Relaxed structures from a DFT study of cyclo[CCHCHCHCHCHCHCH] adsorbed on Al-terminated θ-CuAl2(001)

They can include metastable forms and reference structures, such as a clean host or a free molecule. Learned potentials proposed many of the starting structures, and made any amorphous part.

A slab (Al64C8Cu24H7), relaxed in rev-vdW-DF2 with the first 48 atoms held:
103
Lattice="12.0884 0 0 0 12.0884 0 0 0 25" pbc="T T F"
Al 3.979 0.957 6
Al 10.023 0.957 6
Al 0.957 2.065 6
Al 7.001 2.065 6
Al 5.088 3.979 6
Al 11.132 3.979 6
Al 2.065 5.088 6
Al 8.11 5.088 6
Al 3.979 7.001 6
Al 10.023 7.001 6
Al 0.957 8.11 6
Al 7.001 8.11 6
Al 5.088 10.023 6
Al 11.132 10.023 6
Al 2.065 11.132 6
Al 8.11 11.132 6
Cu 0 0 7.218
Cu 6.044 0 7.218
Cu 3.022 3.022 7.218
Cu 9.066 3.022 7.218
Cu 0 6.044 7.218
Cu 6.044 6.044 7.218
Cu 3.022 9.066 7.218
Cu 9.066 9.066 7.218
Al 2.065 0.957 8.435
Al 8.11 0.957 8.435
Al 5.088 2.065 8.435
Al 11.132 2.065 8.435
Al 0.957 3.979 8.435
Al 7.001 3.979 8.435
Al 3.979 5.088 8.435
Al 10.023 5.088 8.435
Al 2.065 7.001 8.435
Al 8.11 7.001 8.435
Al 5.088 8.11 8.435
Al 11.132 8.11 8.435
Al 0.957 10.023 8.435
Al 7.001 10.023 8.435
Al 3.979 11.132 8.435
Al 10.023 11.132 8.435
Cu 0 0 9.653
Cu 6.044 0 9.653
Cu 3.022 3.022 9.653
Cu 9.066 3.022 9.653
Cu 0 6.044 9.653
Cu 6.044 6.044 9.653
Cu 3.022 9.066 9.653
Cu 9.066 9.066 9.653
Al 10.017 0.947 10.821
Al 0.927 2.095 10.791
Al 6.983 2.072 10.816
Al 5.089 3.96 10.8
Al 11.122 3.989 10.815
Al 2.075 5.093 10.822
Al 3.965 6.985 10.819
Al 0.951 8.127 10.818
Al 6.999 8.111 10.831
Al 5.103 10.008 10.77
Al 11.15 10.021 10.801
Al 8.125 11.146 10.819
Al 3.982 0.948 10.88
Al 8.11 5.083 10.854
Al 10.026 7 10.852
Al 2.077 11.13 10.877
Cu 0.013 0.011 12.103
Cu 6.052 0.038 12.12
Cu 3.009 3.007 12.103
Cu 9.032 3.02 12.139
Cu 6.046 6.035 12.135
Cu 0.004 6.077 12.139
Cu 2.987 9.06 12.12
Cu 9.075 9.064 12.134
Al 8.174 0.892 13.101
Al 2.04 0.978 13.092
Al 11.15 2.101 13.102
Al 6.817 3.816 13.075
Al 0.922 3.96 13.104
Al 3.983 5.051 13.139
Al 10.026 5.086 13.141
Al 2.134 6.935 13.1
Al 8.168 6.943 13.109
Al 5.102 8.14 13.094
Al 11.288 8.286 13.076
Al 6.971 10.011 13.094
Al 4.115 11 13.107
Al 10.056 11.129 13.137
Al 4.926 1.989 13.392
Al 1.027 10.175 13.377
C 3.107 12.006 14.509
C 3.993 0.921 15.182
C 2.125 11.108 15.19
H 2.468 10.086 15.428
H 5.007 0.578 15.456
C 3.555 2.063 15.887
C 0.969 11.512 15.881
C 0.423 0.706 16.05
C 0.974 2.002 16.012
C 2.265 2.575 16.062
H 0.199 2.764 16.16
H 11.457 0.702 16.345
H 4.358 2.704 16.276
H 0.348 10.695 16.271
H 2.245 3.624 16.379

A slab (Al64C8Cu24H7), relaxed in rev-vdW-DF2 with the first 48 atoms held:
103
Lattice="12.0884 0 0 0 12.0884 0 0 0 25" pbc="T T F"
Al 3.979 0.957 6
Al 10.023 0.957 6
Al 0.957 2.065 6
Al 7.001 2.065 6
Al 5.088 3.979 6
Al 11.132 3.979 6
Al 2.065 5.088 6
Al 8.11 5.088 6
Al 3.979 7.001 6
Al 10.023 7.001 6
Al 0.957 8.11 6
Al 7.001 8.11 6
Al 5.088 10.023 6
Al 11.132 10.023 6
Al 2.065 11.132 6
Al 8.11 11.132 6
Cu 0 0 7.218
Cu 6.044 0 7.218
Cu 3.022 3.022 7.218
Cu 9.066 3.022 7.218
Cu 0 6.044 7.218
Cu 6.044 6.044 7.218
Cu 3.022 9.066 7.218
Cu 9.066 9.066 7.218
Al 2.065 0.957 8.435
Al 8.11 0.957 8.435
Al 5.088 2.065 8.435
Al 11.132 2.065 8.435
Al 0.957 3.979 8.435
Al 7.001 3.979 8.435
Al 3.979 5.088 8.435
Al 10.023 5.088 8.435
Al 2.065 7.001 8.435
Al 8.11 7.001 8.435
Al 5.088 8.11 8.435
Al 11.132 8.11 8.435
Al 0.957 10.023 8.435
Al 7.001 10.023 8.435
Al 3.979 11.132 8.435
Al 10.023 11.132 8.435
Cu 0 0 9.653
Cu 6.044 0 9.653
Cu 3.022 3.022 9.653
Cu 9.066 3.022 9.653
Cu 0 6.044 9.653
Cu 6.044 6.044 9.653
Cu 3.022 9.066 9.653
Cu 9.066 9.066 9.653
Al 3.97 0.952 10.822
Al 0.955 2.084 10.801
Al 7.01 2.056 10.815
Al 5.115 3.95 10.793
Al 11.149 3.973 10.817
Al 8.114 5.097 10.822
Al 10.006 6.987 10.819
Al 0.941 8.126 10.769
Al 6.982 8.111 10.801
Al 5.094 10.006 10.817
Al 11.132 10.023 10.831
Al 2.08 11.148 10.818
Al 10.022 0.961 10.853
Al 2.062 5.098 10.879
Al 3.968 7.004 10.879
Al 8.106 11.132 10.853
Cu 12.086 0.01 12.135
Cu 3.033 3.037 12.105
Cu 9.099 3.025 12.139
Cu 6.029 6.032 12.104
Cu 12.08 6.009 12.119
Cu 3.058 9.075 12.12
Cu 9.057 9.069 12.135
Cu 6.041 12.055 12.139
Al 2.061 0.993 13.139
Al 8.107 0.959 13.141
Al 5.122 2.083 13.104
Al 11.311 2.225 13.076
Al 6.982 3.943 13.104
Al 4 5.065 13.096
Al 9.957 5.155 13.1
Al 8.073 7.005 13.139
Al 1.931 7.137 13.105
Al 11.162 8.124 13.093
Al 6.841 9.842 13.075
Al 0.943 9.993 13.093
Al 3.911 11.198 13.1
Al 9.964 11.19 13.109
Al 1.111 4.054 13.384
Al 5.012 7.952 13.386
C 2.933 6.131 14.509
C 2.036 5.143 15.185
C 3.925 7.022 15.188
H 1.016 5.488 15.434
H 3.584 8.042 15.441
C 2.451 3.995 15.889
C 5.072 6.6 15.888
C 5.03 4.021 16.021
C 3.735 3.463 16.067
C 5.597 5.312 16.061
H 5.796 3.25 16.17
H 1.637 3.369 16.279
H 5.705 7.409 16.277
H 3.739 2.413 16.377
H 6.649 5.301 16.367

A slab (Al64C8Cu24H7), relaxed in rev-vdW-DF2 with the first 48 atoms held:
103
Lattice="12.0884 0 0 0 12.0884 0 0 0 25" pbc="T T F"
Al 3.979 0.957 6
Al 10.023 0.957 6
Al 0.957 2.065 6
Al 7.001 2.065 6
Al 5.088 3.979 6
Al 11.132 3.979 6
Al 2.065 5.088 6
Al 8.11 5.088 6
Al 3.979 7.001 6
Al 10.023 7.001 6
Al 0.957 8.11 6
Al 7.001 8.11 6
Al 5.088 10.023 6
Al 11.132 10.023 6
Al 2.065 11.132 6
Al 8.11 11.132 6
Cu 0 0 7.218
Cu 6.044 0 7.218
Cu 3.022 3.022 7.218
Cu 9.066 3.022 7.218
Cu 0 6.044 7.218
Cu 6.044 6.044 7.218
Cu 3.022 9.066 7.218
Cu 9.066 9.066 7.218
Al 2.065 0.957 8.435
Al 8.11 0.957 8.435
Al 5.088 2.065 8.435
Al 11.132 2.065 8.435
Al 0.957 3.979 8.435
Al 7.001 3.979 8.435
Al 3.979 5.088 8.435
Al 10.023 5.088 8.435
Al 2.065 7.001 8.435
Al 8.11 7.001 8.435
Al 5.088 8.11 8.435
Al 11.132 8.11 8.435
Al 0.957 10.023 8.435
Al 7.001 10.023 8.435
Al 3.979 11.132 8.435
Al 10.023 11.132 8.435
Cu 0 0 9.653
Cu 6.044 0 9.653
Cu 3.022 3.022 9.653
Cu 9.066 3.022 9.653
Cu 0 6.044 9.653
Cu 6.044 6.044 9.653
Cu 3.022 9.066 9.653
Cu 9.066 9.066 9.653
Al 10.009 0.939 10.818
Al 0.956 2.065 10.831
Al 6.995 2.082 10.817
Al 5.106 3.977 10.801
Al 11.149 3.962 10.768
Al 2.082 5.101 10.819
Al 3.974 6.991 10.822
Al 0.94 8.116 10.817
Al 6.973 8.137 10.793
Al 5.078 10.032 10.815
Al 11.133 10.004 10.801
Al 8.118 11.136 10.822
Al 3.982 0.956 10.853
Al 8.121 5.084 10.878
Al 10.026 6.99 10.879
Al 2.066 11.127 10.854
Cu 6.047 0.032 12.139
Cu 3.031 3.019 12.135
Cu 9.031 3.013 12.118
Cu 0.009 6.08 12.12
Cu 6.059 6.054 12.104
Cu 9.054 9.05 12.105
Cu 2.989 9.063 12.139
Cu 0.002 12.078 12.135
Al 2.123 0.898 13.11
Al 8.176 0.892 13.1
Al 11.145 2.094 13.093
Al 5.246 2.243 13.076
Al 0.927 3.965 13.092
Al 10.162 4.949 13.105
Al 4.015 5.083 13.139
Al 2.132 6.933 13.1
Al 8.088 7.019 13.094
Al 5.105 8.143 13.104
Al 0.776 9.862 13.076
Al 6.965 10.004 13.104
Al 3.981 11.13 13.14
Al 10.025 11.096 13.139
Al 7.076 4.13 13.382
Al 10.974 8.034 13.386
C 9.154 5.951 14.507
C 8.166 5.05 15.182
C 10.042 6.944 15.188
H 8.515 4.032 15.428
H 11.063 6.605 15.439
C 7.018 5.46 15.887
C 9.616 8.088 15.891
C 7.037 8.039 16.025
C 6.482 6.742 16.068
C 8.327 8.609 16.067
H 6.265 8.803 16.176
H 6.394 4.644 16.274
H 10.423 8.722 16.282
H 5.431 6.744 16.377
H 8.313 9.66 16.375

A slab (Al64C8Cu24H7), relaxed in rev-vdW-DF2 with the first 48 atoms held:
103
Lattice="12.0884 0 0 0 12.0884 0 0 0 25" pbc="T T F"
Al 3.979 0.957 6
Al 10.023 0.957 6
Al 0.957 2.065 6
Al 7.001 2.065 6
Al 5.088 3.979 6
Al 11.132 3.979 6
Al 2.065 5.088 6
Al 8.11 5.088 6
Al 3.979 7.001 6
Al 10.023 7.001 6
Al 0.957 8.11 6
Al 7.001 8.11 6
Al 5.088 10.023 6
Al 11.132 10.023 6
Al 2.065 11.132 6
Al 8.11 11.132 6
Cu 0 0 7.218
Cu 6.044 0 7.218
Cu 3.022 3.022 7.218
Cu 9.066 3.022 7.218
Cu 0 6.044 7.218
Cu 6.044 6.044 7.218
Cu 3.022 9.066 7.218
Cu 9.066 9.066 7.218
Al 2.065 0.957 8.435
Al 8.11 0.957 8.435
Al 5.088 2.065 8.435
Al 11.132 2.065 8.435
Al 0.957 3.979 8.435
Al 7.001 3.979 8.435
Al 3.979 5.088 8.435
Al 10.023 5.088 8.435
Al 2.065 7.001 8.435
Al 8.11 7.001 8.435
Al 5.088 8.11 8.435
Al 11.132 8.11 8.435
Al 0.957 10.023 8.435
Al 7.001 10.023 8.435
Al 3.979 11.132 8.435
Al 10.023 11.132 8.435
Cu 0 0 9.653
Cu 6.044 0 9.653
Cu 3.022 3.022 9.653
Cu 9.066 3.022 9.653
Cu 0 6.044 9.653
Cu 6.044 6.044 9.653
Cu 3.022 9.066 9.653
Cu 9.066 9.066 9.653
Al 10.002 0.94 10.805
Al 0.932 2.089 10.786
Al 6.971 2.065 10.801
Al 5.087 3.951 10.801
Al 11.128 3.992 10.807
Al 2.068 5.098 10.82
Al 8.117 5.095 10.832
Al 3.961 6.979 10.805
Al 0.961 8.136 10.785
Al 7.013 8.107 10.807
Al 5.112 10 10.786
Al 11.158 10.027 10.785
Al 8.12 11.134 10.82
Al 3.971 0.95 10.887
Al 10.033 7.01 10.863
Al 2.067 11.133 10.919
Cu -0.001 0.001 12.098
Cu 6.036 0.014 12.143
Cu 3.036 3.014 12.144
Cu 9.033 3.028 12.118
Cu 6.05 6.011 12.118
Cu -0.001 6.106 12.144
Cu 3.024 9.066 12.098
Cu 9.128 9.065 12.143
Al 6.825 3.804 13.026
Al 8.146 0.917 13.104
Al 1.982 1.049 13.14
Al 11.127 2.119 13.061
Al 0.9 3.981 13.085
Al 3.939 5.124 13.104
Al 9.995 5.117 13.12
Al 2.1 7.013 13.121
Al 8.139 6.973 13.12
Al 5.143 8.106 13.06
Al 11.41 8.388 13.062
Al 7.005 9.967 13.086
Al 4.074 11.046 13.142
Al 10.034 11.165 13.121
Al 4.969 1.945 13.491
Al 1.203 10.268 13.505
C 2.312 11.377 14.872
H 0.652 0.553 15.183
C 1.751 0.568 15.229
H 3.575 9.716 15.186
C 3.59 10.816 15.23
C 2.241 1.79 15.791
C 4.826 1.803 15.768
C 4.812 11.306 15.795
C 5.355 0.482 15.927
C 3.505 2.333 15.924
H 1.431 2.493 16.014
H 5.585 2.562 15.984
H 5.516 10.497 16.018
H 6.426 0.48 16.16
H 3.504 3.404 16.154

A slab (Al64C8Cu24H7), relaxed in rev-vdW-DF2 with the first 48 atoms held:
103
Lattice="12.0884 0 0 0 12.0884 0 0 0 25" pbc="T T F"
Al 3.979 0.957 6
Al 10.023 0.957 6
Al 0.957 2.065 6
Al 7.001 2.065 6
Al 5.088 3.979 6
Al 11.132 3.979 6
Al 2.065 5.088 6
Al 8.11 5.088 6
Al 3.979 7.001 6
Al 10.023 7.001 6
Al 0.957 8.11 6
Al 7.001 8.11 6
Al 5.088 10.023 6
Al 11.132 10.023 6
Al 2.065 11.132 6
Al 8.11 11.132 6
Cu 0 0 7.218
Cu 6.044 0 7.218
Cu 3.022 3.022 7.218
Cu 9.066 3.022 7.218
Cu 0 6.044 7.218
Cu 6.044 6.044 7.218
Cu 3.022 9.066 7.218
Cu 9.066 9.066 7.218
Al 2.065 0.957 8.435
Al 8.11 0.957 8.435
Al 5.088 2.065 8.435
Al 11.132 2.065 8.435
Al 0.957 3.979 8.435
Al 7.001 3.979 8.435
Al 3.979 5.088 8.435
Al 10.023 5.088 8.435
Al 2.065 7.001 8.435
Al 8.11 7.001 8.435
Al 5.088 8.11 8.435
Al 11.132 8.11 8.435
Al 0.957 10.023 8.435
Al 7.001 10.023 8.435
Al 3.979 11.132 8.435
Al 10.023 11.132 8.435
Cu 0 0 9.653
Cu 6.044 0 9.653
Cu 3.022 3.022 9.653
Cu 9.066 3.022 9.653
Cu 0 6.044 9.653
Cu 6.044 6.044 9.653
Cu 3.022 9.066 9.653
Cu 9.066 9.066 9.653
Al 5.174 9.95 10.725
Al 3.963 0.968 10.841
Al 10.024 0.955 10.834
Al 6.959 2.124 10.756
Al 5.066 4.011 10.846
Al 11.165 3.968 10.814
Al 2.084 5.097 10.824
Al 3.981 6.995 10.834
Al 0.915 8.144 10.775
Al 11.116 10.046 10.848
Al 8.124 11.141 10.802
Al 0.985 2.052 10.854
Al 8.105 5.116 10.856
Al 10.03 7.043 10.881
Al 7.025 8.091 10.876
Al 2.029 11.132 10.871
Cu 6.061 0.032 12.006
Cu 2.98 9.048 12.028
Cu 9.07 3.061 12.106
Cu 0.011 6.077 12.118
Cu 3.083 2.997 12.191
Cu 6.027 6.089 12.205
Cu 9.008 9.12 12.232
Cu 0.035 12.079 12.187
Al 4.017 11.075 12.83
Al 8.069 1.084 13.102
Al 11.181 2.132 13.111
Al 6.832 3.822 13.07
Al 0.968 3.99 13.128
Al 10.051 5.102 13.127
Al 3.869 5.191 13.121
Al 8.197 6.93 13.14
Al 5.084 8.289 13.115
Al 11.309 8.306 13.085
Al 9.972 11.26 13.118
Al 2.088 0.982 13.22
Al 2.035 7.087 13.157
Al 5.081 1.834 13.403
Al 7.216 10.535 13.439
Al 1.151 10.097 13.492
C 3.182 11.864 14.443
C 5.291 9.184 15.054
C 2.265 10.855 15.131
C 4.339 0.397 15.187
C 6.058 10.502 15.26
H 5.974 8.407 15.438
C 5.523 11.816 15.538
C 3.959 8.928 15.658
C 2.779 9.624 15.734
H 4.147 1.289 15.812
H 1.5 11.31 15.79
H 6.886 10.319 15.965
H 6.229 0.349 16.107
H 3.914 7.94 16.133
H 2.019 9.109 16.338
